Relaxed structures: Cmcm ZrTe5(021) on Fm-3m Cu(100)

2 cells of ZrTe5(021) on 19 of Cu(100), with [100] along [01-2]; the film is strained by +0.0% and −3.2% in the plane and +2.1% along its normal. The learned potential PET-MAD placed the film on the substrate, for up to three pairs of terminations. DFT then relaxed up to 6 Å on each side of the interface, with the rest of the substrate held and the rest of the film rigid, and the same atoms of each slab alone.

The interface (133 Cu, 40 Te and 8 Zr atoms), relaxed in r2SCAN+rVV10:
181
Lattice="2.5239 7.5718 0 -15.1436 2.5239 0 0 0 38.4" pbc="T T F"
Cu -12.62 2.523 6.703
Cu -10.096 2.523 6.703
Cu -7.572 2.523 6.703
Cu -5.048 2.523 6.703
Cu -2.524 2.523 6.703
Cu 0 2.523 6.703
Cu -12.619 5.047 6.703
Cu -10.096 5.047 6.703
Cu -7.572 5.047 6.703
Cu -5.048 5.047 6.703
Cu -2.524 5.047 6.703
Cu 0 5.047 6.703
Cu -12.619 7.57 6.703
Cu -10.096 7.571 6.703
Cu -7.572 7.571 6.703
Cu -5.048 7.571 6.703
Cu -2.524 7.571 6.703
Cu 0 7.571 6.703
Cu 2.524 7.571 6.703
Cu -6.31 1.261 8.421
Cu -3.787 1.261 8.421
Cu -1.263 1.261 8.421
Cu -13.882 3.784 8.421
Cu -11.358 3.784 8.421
Cu -8.834 3.785 8.421
Cu -6.31 3.784 8.421
Cu -3.787 3.785 8.421
Cu -1.263 3.784 8.421
Cu 1.261 3.785 8.421
Cu -11.358 6.308 8.421
Cu -8.834 6.308 8.421
Cu -6.311 6.308 8.421
Cu -3.787 6.308 8.421
Cu -1.263 6.308 8.421
Cu 1.261 6.308 8.421
Cu -11.358 8.832 8.421
Cu -8.834 8.832 8.421
Cu -6.311 8.832 8.421
Cu 0.001 0.001 10.198
Cu -12.619 2.525 10.198
Cu -10.095 2.525 10.198
Cu -7.571 2.525 10.198
Cu -5.047 2.525 10.198
Cu -2.523 2.525 10.198
Cu 0.001 2.525 10.198
Cu -12.619 5.049 10.198
Cu -10.095 5.049 10.198
Cu -7.571 5.049 10.198
Cu -5.047 5.049 10.198
Cu -2.523 5.049 10.198
Cu 0.001 5.049 10.198
Cu -12.619 7.573 10.198
Cu -10.095 7.573 10.198
Cu -7.571 7.573 10.198
Cu -5.047 7.573 10.198
Cu -2.523 7.573 10.198
Cu 0.001 7.573 10.198
Cu -6.31 1.262 11.952
Cu -3.786 1.262 11.952
Cu -1.262 1.262 11.952
Cu -13.882 3.786 11.952
Cu -11.358 3.786 11.952
Cu -8.834 3.786 11.952
Cu -6.31 3.786 11.952
Cu -3.786 3.786 11.952
Cu -1.262 3.786 11.952
Cu 1.262 3.786 11.952
Cu -11.358 6.31 11.952
Cu -8.834 6.31 11.952
Cu -6.31 6.31 11.952
Cu -3.786 6.31 11.952
Cu -1.262 6.31 11.952
Cu 1.262 6.31 11.952
Cu -11.358 8.834 11.952
Cu -8.834 8.834 11.952
Cu -6.31 8.834 11.952
Cu -12.614 2.497 13.736
Cu -10.091 2.507 13.736
Cu -7.566 2.519 13.736
Cu -2.537 2.538 13.738
Cu 0 2.526 13.737
Cu -5.065 2.552 13.746
Cu -12.617 5.038 13.726
Cu -10.081 5.026 13.728
Cu -7.571 5.037 13.74
Cu -5.061 5.055 13.742
Cu -2.537 5.074 13.742
Cu -0.007 5.069 13.731
Cu -12.616 7.569 13.736
Cu -10.101 7.562 13.74
Cu -7.567 7.553 13.725
Cu -5.056 7.574 13.74
Cu -2.533 7.594 13.746
Cu -12.616 10.088 13.738
Cu -0.003 7.59 13.757
Cu -6.313 1.278 15.548
Cu -3.809 1.311 15.524
Cu -1.253 1.288 15.518
Cu -11.346 3.747 15.513
Cu -13.863 3.752 15.495
Cu -8.814 3.763 15.535
Cu -3.799 3.829 15.539
Cu -1.272 3.822 15.497
Cu 1.249 3.797 15.499
Cu -11.353 6.278 15.498
Cu -8.834 6.287 15.524
Cu -3.81 6.335 15.528
Cu 1.274 6.314 15.53
Cu -1.272 6.357 15.531
Cu -8.842 8.784 15.524
Cu -6.309 8.812 15.515
Cu -6.33 3.806 15.565
Cu -6.335 6.296 15.556
Cu -11.372 8.805 15.571
Cu -10.036 2.465 17.244
Cu -12.579 4.962 17.23
Cu -0.025 0.083 17.308
Cu -12.541 2.496 17.333
Cu -7.544 2.501 17.297
Cu -5.068 2.59 17.311
Cu -2.578 2.643 17.27
Cu 0.045 2.584 17.276
Cu -10.101 4.971 17.265
Cu -5.083 5.079 17.3
Cu -2.605 5.086 17.301
Cu -0.014 5.057 17.283
Cu -12.685 7.452 17.337
Cu -10.081 7.464 17.324
Cu -7.559 7.532 17.298
Cu -5.086 7.579 17.28
Cu -2.622 7.672 17.322
Cu 0.002 7.651 17.276
Cu -7.582 5.018 17.384
Te -1.281 6.368 19.05
Te -1.371 1.538 19.149
Te -11.455 8.816 19.079
Te -13.581 5.875 19.366
Te -9.223 5.922 19.541
Te -10.669 2.293 19.666
Te -4.989 2.277 21.144
Te -3.907 6.1 21.27
Te -8.386 3.491 21.495
Zr -11.217 4.578 21.455
Zr -9.869 8.261 21.513
Te -7.036 7.28 21.653
Te -13.766 3.295 22.181
Te -12.454 7.085 22.294
Te -1.531 5.323 22.524
Te -2.755 1.519 22.579
Zr -4.046 4.063 23.358
Zr -2.794 7.867 23.357
Te -6.85 5.035 23.515
Te -5.585 8.913 23.535
Te -11.534 2.549 23.616
Te -10.168 6.26 23.657
Te -5.663 2.534 25.3
Te -4.401 6.319 25.3
Te -1.251 1.192 25.815
Te 0.011 4.978 25.815
Te -2.644 3.685 25.963
Te -1.382 7.471 25.963
Te -13.403 4.818 26.445
Te -12.141 8.604 26.445
Te -7.565 5.034 27.826
Te -6.303 8.82 27.826
Te -12.163 2.333 28.328
Te -10.902 6.119 28.328
Zr 0.12 0.735 28.403
Zr 1.382 4.521 28.403
Te -1.194 3.273 29.217
Te -5.261 4.26 29.177
Te 0.068 7.059 29.217
Te -3.999 8.045 29.177
Zr -7.834 3.011 29.953
Zr -6.572 6.797 29.953
Te -10.601 3.921 30.216
Te -9.339 7.707 30.216
Te -14.065 5.042 30.574
Te -12.803 8.828 30.574
Te -8.072 5.183 31.898
Te -6.81 8.968 31.898

The strained slab of Cmcm ZrTe5(021) alone (40 Te and 8 Zr atoms), relaxed in r2SCAN+rVV10:
48
Lattice="2.5239 7.5718 0 -15.1436 2.5239 0 0 0 25.6" pbc="T T F"
Te -12.773 4.861 6.495
Te -11.511 8.647 6.495
Te -0.208 1.109 6.851
Te 1.054 4.895 6.851
Te -11.066 2.201 6.978
Te -9.804 5.987 6.978
Te -5.073 2.32 8.377
Te -3.811 6.106 8.377
Te -8.51 3.457 8.808
Te -7.248 7.243 8.808
Zr -11.347 4.38 9.057
Zr -10.085 8.166 9.057
Te -2.804 1.558 9.738
Te -13.925 3.139 9.715
Te -1.542 5.344 9.738
Te -12.663 6.925 9.715
Zr -4.101 4.101 10.527
Zr -2.839 7.887 10.527
Te -6.909 5.03 10.668
Te -5.647 8.816 10.668
Te -11.629 2.361 11.189
Te -10.367 6.147 11.189
Te -5.768 2.556 12.477
Te -4.506 6.342 12.477
Te -1.356 1.215 12.992
Te -0.094 5.001 12.992
Te -2.749 3.708 13.14
Te -1.487 7.494 13.14
Te -13.508 4.841 13.622
Te -12.246 8.627 13.622
Te -7.67 5.057 15.003
Te -6.408 8.843 15.003
Te -12.268 2.356 15.505
Te -11.006 6.142 15.505
Zr 0.015 0.758 15.58
Zr 1.277 4.544 15.58
Te -1.298 3.296 16.394
Te -5.365 4.282 16.354
Te -0.036 7.082 16.394
Te -4.103 8.068 16.354
Zr -7.939 3.034 17.13
Zr -6.677 6.82 17.13
Te -10.706 3.944 17.393
Te -9.444 7.73 17.393
Te -14.17 5.065 17.751
Te -12.908 8.851 17.751
Te -8.177 5.205 19.075
Te -6.915 8.991 19.075

The interface (133 Cu, 40 Te and 8 Zr atoms), relaxed in r2SCAN+rVV10:
181
Lattice="2.5239 7.5718 0 -15.1436 2.5239 0 0 0 38.4" pbc="T T F"
Cu -12.62 2.523 6.951
Cu -10.096 2.523 6.951
Cu -7.572 2.523 6.951
Cu -5.048 2.523 6.951
Cu -2.524 2.523 6.951
Cu 0 2.523 6.951
Cu -12.619 5.047 6.951
Cu -10.096 5.047 6.951
Cu -7.572 5.047 6.951
Cu -5.048 5.047 6.951
Cu -2.524 5.047 6.951
Cu 0 5.047 6.951
Cu -12.619 7.57 6.951
Cu -10.096 7.571 6.951
Cu -7.572 7.571 6.951
Cu -5.048 7.571 6.951
Cu -2.524 7.571 6.951
Cu 0 7.571 6.951
Cu 2.524 7.571 6.951
Cu -6.31 1.261 8.669
Cu -3.787 1.261 8.669
Cu -1.263 1.261 8.669
Cu -13.882 3.784 8.669
Cu -11.358 3.784 8.669
Cu -8.834 3.785 8.669
Cu -6.31 3.784 8.669
Cu -3.787 3.785 8.669
Cu -1.263 3.784 8.669
Cu 1.261 3.785 8.669
Cu -11.358 6.308 8.669
Cu -8.834 6.308 8.669
Cu -6.311 6.308 8.669
Cu -3.787 6.308 8.669
Cu -1.263 6.308 8.669
Cu 1.261 6.308 8.669
Cu -11.358 8.832 8.669
Cu -8.834 8.832 8.669
Cu -6.311 8.832 8.669
Cu 0.001 0.001 10.447
Cu -12.619 2.525 10.447
Cu -10.095 2.525 10.447
Cu -7.571 2.525 10.447
Cu -5.047 2.525 10.447
Cu -2.523 2.525 10.447
Cu 0.001 2.525 10.447
Cu -12.619 5.049 10.447
Cu -10.095 5.049 10.447
Cu -7.571 5.049 10.447
Cu -5.047 5.049 10.447
Cu -2.523 5.049 10.447
Cu 0.001 5.049 10.447
Cu -12.619 7.573 10.447
Cu -10.095 7.573 10.447
Cu -7.571 7.573 10.447
Cu -5.047 7.573 10.447
Cu -2.523 7.573 10.447
Cu 0.001 7.573 10.447
Cu -6.31 1.262 12.201
Cu -3.786 1.262 12.201
Cu -1.262 1.262 12.201
Cu -13.882 3.786 12.201
Cu -11.358 3.786 12.201
Cu -8.834 3.786 12.201
Cu -6.31 3.786 12.201
Cu -3.786 3.786 12.201
Cu -1.262 3.786 12.201
Cu 1.262 3.786 12.201
Cu -11.358 6.31 12.201
Cu -8.834 6.31 12.201
Cu -6.31 6.31 12.201
Cu -3.786 6.31 12.201
Cu -1.262 6.31 12.201
Cu 1.262 6.31 12.201
Cu -11.358 8.834 12.201
Cu -8.834 8.834 12.201
Cu -6.31 8.834 12.201
Cu 0 0.003 13.986
Cu -12.597 2.523 13.99
Cu -10.083 2.52 14.001
Cu -7.584 2.523 14.008
Cu -5.057 2.526 13.991
Cu 0.001 2.536 13.981
Cu -2.539 2.551 13.985
Cu -12.595 5.047 13.99
Cu -7.58 5.041 14.018
Cu -5.066 5.044 14.002
Cu -10.077 5.051 14.015
Cu -2.553 5.065 13.987
Cu -0.014 5.062 13.982
Cu -12.615 7.579 13.99
Cu -10.077 7.561 14.002
Cu -7.567 7.564 14.007
Cu -5.048 7.567 14.009
Cu -2.547 7.58 13.999
Cu -0.02 7.582 13.989
Cu -1.274 1.29 15.738
Cu -13.858 3.803 15.749
Cu 1.27 3.81 15.748
Cu -6.325 1.261 15.81
Cu -3.794 1.299 15.778
Cu -11.31 3.785 15.803
Cu -6.327 3.753 15.808
Cu -3.807 3.804 15.81
Cu -1.281 3.825 15.76
Cu -11.35 6.329 15.805
Cu -6.306 6.3 15.813
Cu -3.819 6.295 15.835
Cu -1.304 6.312 15.775
Cu 1.231 6.322 15.768
Cu -11.343 8.837 15.756
Cu -8.816 8.824 15.814
Cu -6.309 8.826 15.817
Cu -8.846 3.762 15.867
Cu -8.842 6.321 15.858
Cu 0.029 2.533 17.449
Cu -15.084 2.59 17.489
Cu -12.614 2.581 17.509
Cu -12.653 5.031 17.544
Cu -2.536 7.573 17.547
Cu -12.71 7.658 17.528
Cu -0.106 7.655 17.46
Cu -7.536 2.512 17.646
Cu -5.01 2.482 17.553
Cu -2.525 2.59 17.573
Cu -10.053 5.003 17.647
Cu -7.585 5.047 17.553
Cu -5.062 4.972 17.639
Cu -0.084 5.042 17.584
Cu -2.58 5.084 17.582
Cu -7.565 7.539 17.61
Cu -4.978 7.495 17.604
Cu -10.084 7.665 17.638
Cu -10.098 2.484 17.686
Te -11.494 6.373 19.361
Te 1.124 6.762 19.418
Te -6.104 8.63 19.576
Te -0.878 3.216 19.695
Te -12.273 2.087 19.943
Te -6.505 4.674 19.922
Te -9.941 3.901 20.951
Zr -14.715 3.191 21.237
Zr 1.456 4.42 21.225
Te -3.455 7.865 21.607
Te -4.617 4.024 21.93
Te -8.978 6.915 21.881
Zr -7.355 2.767 22.201
Zr -5.996 6.654 22.24
Te -12.432 4.591 22.518
Te 0.74 6.835 22.748
Te -11.75 8.432 22.965
Te -0.09 2.837 23.068
Te -8.039 5.159 23.9
Te -6.73 8.966 23.91
Te -3.699 3.912 25.027
Te -2.437 7.697 25.027
Te -6.353 2.619 25.175
Te -5.091 6.404 25.175
Te -1.975 1.266 25.674
Te -0.713 5.052 25.674
Te -11.26 3.965 26.934
Te -9.998 7.751 26.934
Te 0.439 2.573 27.437
Te 1.7 6.359 27.437
Zr -2.374 3.502 27.642
Zr -1.112 7.288 27.642
Te -8.972 3.184 28.371
Te -7.71 6.97 28.371
Te -4.925 2.256 28.453
Te -3.663 6.042 28.453
Zr -11.522 1.935 29.079
Zr -10.26 5.721 29.079
Te -14.363 2.883 29.286
Te -13.101 6.669 29.286
Te -2.631 1.484 29.788
Te -1.369 5.27 29.788
Te -11.767 4.109 31.137
Te -10.505 7.895 31.137
Te -7.477 2.682 31.307
Te -6.215 6.468 31.307
Te -8.775 5.22 31.646
Te -7.513 9.006 31.646

The strained slab of Cmcm ZrTe5(021) alone (40 Te and 8 Zr atoms), relaxed in r2SCAN+rVV10:
48
Lattice="2.5239 7.5718 0 -15.1436 2.5239 0 0 0 25.6" pbc="T T F"
Te -13.736 5.076 6.455
Te -12.469 8.86 6.456
Te -7.548 5.146 7.805
Te -6.286 8.932 7.805
Te -12.324 2.507 8.118
Te -11.061 6.294 8.119
Zr 0.04 0.892 8.428
Zr 1.301 4.676 8.428
Te -5.304 4.4 9.202
Te -4.042 8.186 9.201
Te 0.015 7.202 9.343
Te -1.243 3.415 9.355
Zr -7.885 3.157 9.974
Te -10.726 4.09 9.995
Zr -6.624 6.943 9.973
Te -9.464 7.877 9.997
Te -14.029 5.16 10.563
Te -12.777 8.949 10.564
Te -9.586 1.619 11.882
Te -8.324 5.405 11.882
Te -3.919 4.038 12.47
Te -2.657 7.824 12.47
Te -6.573 2.745 12.618
Te -5.311 6.531 12.618
Te -2.194 1.393 13.117
Te -0.932 5.178 13.117
Te -11.48 4.091 14.377
Te -10.218 7.877 14.377
Te 0.219 2.7 14.88
Te 1.481 6.486 14.88
Zr -2.594 3.629 15.085
Zr -1.332 7.414 15.085
Te -9.192 3.31 15.813
Te -7.93 7.096 15.813
Te -5.144 2.382 15.896
Te -3.882 6.168 15.896
Zr -11.742 2.061 16.522
Zr -10.48 5.847 16.522
Te -14.582 3.009 16.729
Te -13.32 6.795 16.729
Te -2.85 1.611 17.231
Te -1.589 5.397 17.231
Te -11.987 4.236 18.58
Te -10.725 8.021 18.58
Te -7.697 2.809 18.75
Te -6.435 6.595 18.75
Te -8.995 5.347 19.089
Te -7.733 9.133 19.089
